Relaxed crystal structures

RbNbBr6 (F-43m), relaxed in r2SCAN+rVV10:
{"group": "F-43m", "cell": {"a": 10.413}, "sites": [["Rb", "4a", 0, 0, 0], ["Nb", "4c", 0.25, 0.25, 0.25], ["Br", "24g", 0.0073, 0.25, 0.25]]}

RbVCl6 (F-43m), relaxed in r2SCAN+rVV10:
{"group": "F-43m", "cell": {"a": 9.664}, "sites": [["Rb", "4a", 0, 0, 0], ["V", "4c", 0.25, 0.25, 0.25], ["Cl", "24g", 0.0157, 0.25, 0.25]]}

RbVF6 (R-3), relaxed in r2SCAN+rVV10:
{"group": "R-3", "cell": {"a": 7.363, "c": 7.352}, "sites": [["Rb", "3b", 0, 0, 0.5], ["V", "3a", 0, 0, 0], ["F", "18f", 0.1631, 0.2179, 0.1415]]}

RbVCl3F3 (R3m), relaxed in r2SCAN+rVV10:
{"group": "R3m", "cell": {"a": 6.941, "c": 12.703}, "sites": [["Rb", "3a", 0, 0, 0.749], ["V", "3a", 0, 0, 0.0514], ["Cl", "9b", 0.1556, 0.8444, 0.1477], ["F", "9b", 0.8803, 0.1197, 0.9668]]}

RbMoOCl5 (Imm2), relaxed in r2SCAN+rVV10:
{"group": "Imm2", "cell": {"a": 6.718, "b": 6.832, "c": 9.977}, "sites": [["Rb", "2b", 0, 0.5, 0.25], ["Mo", "2a", 0, 0, 0.0184], ["O", "2a", 0, 0, 0.1868], ["Cl", "2a", 0, 0, 0.7676], ["Cl", "8e", 0.2445, 0.2418, -0.0005]]}

RbWOCl5 (P1), relaxed in r2SCAN+rVV10:
{"group": "P1", "cell": {"a": 5.833, "b": 6.14, "c": 5.967, "alpha": 96.59, "beta": 93.59, "gamma": 107.42}, "sites": [["Rb", "1a", 0.5, 0.5, 0.5], ["W", "1a", 0.0266, 0.0351, 0.9333], ["O", "1a", 0.275, 0.2127, 0.8408], ["Cl", "1a", 0.6553, 0.753, 0.0421], ["Cl", "1a", 0.9305, 0.326, 0.1536], ["Cl", "1a", 0.0746, 0.7044, 0.728], ["Cl", "1a", 0.2237, 0.9654, 0.2525], ["Cl", "1a", 0.7643, 0.0658, 0.6336]]}

RbVCl3F3 (P1), no spin, relaxed in r2SCAN+rVV10:
{"group": "P1", "cell": {"a": 5.604, "b": 6.117, "c": 5.144, "alpha": 92.87, "beta": 104.47, "gamma": 99.42}, "sites": [["Rb", "1a", 0.5, 0.5, 0.5], ["V", "1a", -0.0103, 0.1005, -0.0718], ["F", "1a", 0.2303, 0.2873, 0.8351], ["Cl", "1a", 0.6885, 0.8897, 0.0669], ["Cl", "1a", 0.905, 0.4148, 0.1367], ["Cl", "1a", 0.0776, 0.8108, 0.7153], ["F", "1a", 0.2125, 1.0783, 0.2335], ["F", "1a", 0.7652, 0.1455, 0.6347]]}

RbReO2Cl4 (P1), relaxed in r2SCAN:
{"group": "P1", "cell": {"a": 5.765, "b": 6.089, "c": 6.113, "alpha": 98.66, "beta": 91.84, "gamma": 108.87}, "sites": [["Rb", "1a", 0.5, 0.5, 0.5], ["Re", "1a", 0.0437, 0.0611, 0.9632], ["O", "1a", 0.2821, 0.2461, 0.8544], ["O", "1a", 0.1803, 1.0173, 0.1948], ["Cl", "1a", 0.6508, 0.797, 0.0515], ["Cl", "1a", 0.9377, 0.3691, 0.1593], ["Cl", "1a", 0.071, 0.7309, 0.734], ["Cl", "1a", 0.7731, 0.09, 0.6529]]}

RbReO2Cl4 (P1), relaxed in r2SCAN+rVV10:
{"group": "P1", "cell": {"a": 5.589, "b": 6.13, "c": 6.065, "alpha": 100.18, "beta": 85.69, "gamma": 114.06}, "sites": [["Rb", "1a", 0.5, 0.5, 0.5], ["Re", "1a", 0.0638, 0.0609, 0.9785], ["O", "1a", 0.3531, 0.2504, 0.8801], ["O", "1a", 0.1564, -0.0016, 0.2115], ["Cl", "1a", 0.6121, 0.7991, 0.0603], ["Cl", "1a", 0.9673, 0.3795, 0.1711], ["Cl", "1a", 0.0736, 0.7238, 0.7425], ["Cl", "1a", 0.8438, 0.1054, 0.6581]]}

RbReO2Cl4 (Cm), no spin, relaxed in r2SCAN+rVV10:
{"group": "Cm", "cell": {"a": 10.87, "b": 8.478, "c": 5.754, "beta": 132.39}, "sites": [["Rb", "2a", 0.25, 0, 0.75], ["Re", "2a", -0.2211, 0, 0.7815], ["O", "4b", -0.2744, 0.1576, 0.5478], ["Cl", "4b", -0.1184, 0.1875, 0.2076], ["Cl", "2a", 0.0545, 0, 0], ["Cl", "2a", 0.5361, 0, 0.686]]}

RbReO2Cl4 (P1), no spin, relaxed in r2SCAN+rVV10:
{"group": "P1", "cell": {"a": 6.109, "b": 6.647, "c": 5.982, "alpha": 113.5, "beta": 114.44, "gamma": 93.16}, "sites": [["Rb", "1a", 0.421, 0.457, 0.958], ["Re", "1a", 0.0536, -0.032, 0.0751], ["O", "1a", 0.1457, 0.7607, 0.1603], ["O", "1a", 0.2935, 0.2025, 0.3247], ["Cl", "1a", 0.6796, 0.6791, 0.6638], ["Cl", "1a", 0.8603, 0.2239, 0.8883], ["Cl", "1a", 0.8087, 0.0368, 0.2879], ["Cl", "1a", 0.2131, 0.8875, 0.7649]]}

RbReO2Cl4 (C2), no spin, relaxed in r2SCAN+rVV10:
{"group": "C2", "cell": {"a": 11.155, "b": 6.026, "c": 7.714, "beta": 133.34}, "sites": [["Rb", "2a", 0, 0, 0], ["Re", "2b", 0, 0.5064, 0.5], ["O", "4c", 0.1581, 0.6803, 0.6096], ["Cl", "4c", 0.1162, 0.4725, 0.8931], ["Cl", "4c", 0.1704, 0.1994, 0.5672]]}

RbNbIF5 (P1), relaxed in r2SCAN:
{"group": "P1", "cell": {"a": 6.845, "b": 5.402, "c": 6.136, "alpha": 88.74, "beta": 106.88, "gamma": 114.75}, "sites": [["Rb", "1a", 0.63, 0.56, 0.47], ["Nb", "1a", -0.0901, 0.1641, 0.0744], ["I", "1a", 0.2056, 0.1574, 0.8483], ["F", "1a", 0.6648, 0.8904, -0.1548], ["F", "1a", 1.1641, 0.4438, 0.2893], ["F", "1a", -0.1631, 0.424, 0.8983], ["F", "1a", -0.0555, 0.8789, 0.2447], ["F", "1a", 0.7243, 0.1657, 0.2543]]}

RbReO2Cl4 (P1), no spin, relaxed in r2SCAN+rVV10:
{"group": "P1", "cell": {"a": 6.17, "b": 5.948, "c": 5.534, "alpha": 93.58, "beta": 102.81, "gamma": 103.06}, "sites": [["Rb", "1a", 0.5, 0.5, 0.5], ["Re", "1a", 0.0176, 0.0156, 0.9034], ["O", "1a", 0.2404, 0.197, 0.826], ["O", "1a", 0.7912, 0.0174, 0.665], ["Cl", "1a", 0.7318, 0.7482, 0.0763], ["Cl", "1a", 0.9527, 0.297, 0.166], ["Cl", "1a", 0.0749, 0.6754, 0.7287], ["Cl", "1a", 0.2866, 0.9514, 0.2747]]}

RbReO2Cl4 (P1), relaxed in r2SCAN+rVV10:
{"group": "P1", "cell": {"a": 5.637, "b": 5.888, "c": 6.083, "alpha": 90.8, "beta": 109.69, "gamma": 99.05}, "sites": [["Rb", "1a", 0, 0, 0], ["Re", "1a", 0.5257, 0.4402, 0.5051], ["O", "1a", 0.515, 0.2984, 0.2557], ["O", "1a", 0.8088, 0.3986, 0.7011], ["Cl", "1a", 0.0957, 0.5204, 0.2765], ["Cl", "1a", 0.2934, 0.1115, 0.5972], ["Cl", "1a", 0.4387, 0.6258, 0.8266], ["Cl", "1a", 0.673, 0.8043, 0.4237]]}
